Relaxed structures from a DFT study of a free-standing (112) film of 6 cation layers cut from anatase (I41/amd) TiO2; with 4 H2O taken up on each face per 29 Å² cell

They can include metastable forms, forms that only their symmetry keeps from distorting, and reference structures, such as a clean host or a free molecule. Many lattices were held, and may come from another functional. Learned potentials proposed many of the starting structures, and made any amorphous part.

A film (16 H, 32 O and 12 Ti atoms), relaxed in r2SCAN+rVV10:
60
Lattice="5.3382 0 0 0 5.4615 0 0 0 33.4" pbc="T T F"
H 2.087 1.105 7.014
H 1.722 3.889 7.102
O 2.247 0.23 7.402
O 1.588 2.991 7.456
H 1.742 0.245 8.241
H 2.193 2.948 8.225
H 0.298 2.67 8.668
H 3.67 5.327 8.689
O 0.006 2.282 9.523
H 4.365 2.322 9.629
O 3.971 5.012 9.561
H 0.311 5.111 9.815
O 2.682 2.641 9.945
O 1.268 5.372 9.939
Ti 2.772 4.318 10.823
Ti 1.431 1.667 10.951
O 2.621 0.652 11.91
O 1.393 3.38 11.913
O 5.265 1.407 12.169
O 4.067 4.119 12.172
Ti 4.014 0.386 13.212
Ti 0.032 3.103 13.192
O 3.998 2.1 14.169
O 0.013 4.838 14.156
O 2.688 0.049 14.584
O 1.318 2.78 14.585
Ti 2.677 1.786 15.537
Ti 1.34 4.518 15.537
O 1.342 0.781 16.509
O 2.66 3.513 16.514
O 4.011 1.493 16.891
O 5.329 4.223 16.886
Ti 0.009 0.488 17.863
Ti 4.009 3.217 17.862
O 0.019 2.225 18.816
O 3.988 4.956 18.815
O 1.329 0.174 19.231
O 2.682 2.898 19.244
Ti 1.346 1.888 20.188
Ti 2.702 4.633 20.208
O 2.597 0.867 21.23
O 1.399 3.616 21.228
O 5.291 1.623 21.49
O 4.062 4.356 21.487
Ti 4.101 0.607 22.448
Ti 0.103 3.417 22.577
O 3.937 2.364 23.461
O 0.013 5.095 23.455
H 2.981 2.625 23.586
O 1.302 2.724 23.84
H 1.696 5.414 23.77
O 2.675 5.454 23.877
H 1.001 2.408 24.712
H 2.967 5.065 24.732
H 4.41 2.029 25.16
H 4.862 4.786 25.176
O 4.257 4.743 25.944
O 4.915 2.042 25.999
H 4.391 3.845 26.298
H 4.756 1.167 26.386

A film (16 H, 32 O and 12 Ti atoms), relaxed in r2SCAN+rVV10:
60
Lattice="5.3382 0 0 0 5.4615 0 0 0 33.4" pbc="T T F"
H 1.921 3.834 6.983
H 2.285 1.155 7.072
O 2.419 0.257 7.427
O 1.761 2.958 7.37
H 1.814 0.215 8.196
H 2.266 2.972 8.21
H 3.71 5.399 8.639
H 0.338 2.595 8.66
O 0.036 2.28 9.532
O 4.001 5.011 9.495
H 4.981 5.05 9.601
H 3.696 2.379 9.786
O 2.739 2.64 9.91
O 1.326 5.37 9.916
Ti 1.235 1.585 10.795
Ti 2.576 4.396 10.923
O 2.614 0.646 11.886
O 1.386 3.38 11.882
O 5.278 1.386 12.144
O 4.08 4.136 12.142
Ti 3.975 0.369 13.165
Ti 5.332 3.114 13.185
O 3.994 2.104 14.129
O 0.008 4.827 14.142
O 2.689 0.045 14.56
O 1.32 2.778 14.556
Ti 2.668 1.785 15.512
Ti 1.33 4.512 15.511
O 1.341 0.78 16.483
O 2.66 3.507 16.488
O 4.013 1.491 16.86
O 5.333 4.217 16.866
Ti 0.004 0.485 17.839
Ti 4.004 3.212 17.837
O 0.013 2.219 18.795
O 3.983 4.953 18.788
O 1.326 0.171 19.207
O 2.678 2.894 19.218
Ti 1.341 1.884 20.163
Ti 2.699 4.629 20.184
O 2.596 0.863 21.205
O 1.396 3.611 21.204
O 5.29 1.616 21.47
O 4.062 4.351 21.46
Ti 4.096 0.601 22.425
Ti 0.101 3.41 22.555
O 3.938 2.355 23.447
O 0.002 5.083 23.44
H 2.981 2.619 23.565
H 1.683 5.423 23.744
O 1.303 2.713 23.812
O 2.665 5.435 23.834
H 0.997 2.47 24.705
H 2.959 5.16 24.731
H 4.423 2.145 25.166
H 4.842 4.876 25.166
O 4.917 2.098 26.012
O 4.259 4.857 25.954
H 4.423 0.27 26.354
H 4.727 2.96 26.417

A film (16 H, 32 O and 12 Ti atoms), relaxed in r2SCAN+rVV10:
60
Lattice="5.3382 0 0 0 5.4615 0 0 0 33.5" pbc="T T F"
H 2.063 4.762 7.009
H 1.759 1.988 7.075
O 2.254 0.163 7.413
O 1.595 2.863 7.475
H 1.765 0.115 8.262
H 2.182 2.847 8.26
H 0.302 2.564 8.697
H 3.682 5.255 8.721
O 0.008 2.293 9.595
O 3.987 5.015 9.615
H 4.364 2.304 9.686
H 0.326 5.108 9.862
O 2.685 2.645 9.986
O 1.283 5.372 9.979
Ti 2.785 4.318 10.872
Ti 1.441 1.666 11.001
O 2.634 0.65 11.956
O 1.408 3.377 11.966
O 5.28 1.405 12.222
O 4.081 4.119 12.221
Ti 0.046 3.102 13.242
Ti 4.025 0.385 13.262
O 4.009 2.1 14.217
O 0.024 4.838 14.206
O 2.699 0.05 14.633
O 1.329 2.78 14.637
Ti 2.691 1.788 15.587
Ti 1.351 4.52 15.588
O 1.355 0.782 16.56
O 2.673 3.515 16.563
O 4.024 1.497 16.94
O 0.004 4.226 16.937
Ti 0.022 0.492 17.913
Ti 4.02 3.221 17.912
O 0.03 2.229 18.867
O 3.999 4.96 18.863
O 1.34 0.179 19.283
O 2.693 2.903 19.294
Ti 1.356 1.894 20.238
Ti 2.715 4.639 20.258
O 2.611 0.874 21.278
O 1.411 3.622 21.278
O 5.303 1.629 21.543
O 4.077 4.363 21.535
Ti 4.11 0.614 22.499
Ti 0.116 3.423 22.628
O 3.951 2.369 23.52
O 0.016 5.096 23.514
H 2.995 2.633 23.637
H 1.695 5.437 23.815
O 1.318 2.726 23.885
O 2.678 5.449 23.905
H 1.011 2.485 24.779
H 2.972 5.175 24.802
H 4.434 2.162 25.238
H 4.852 4.891 25.24
O 4.265 4.875 26.025
O 4.924 2.113 26.086
H 4.429 0.288 26.424
H 4.733 2.975 26.491
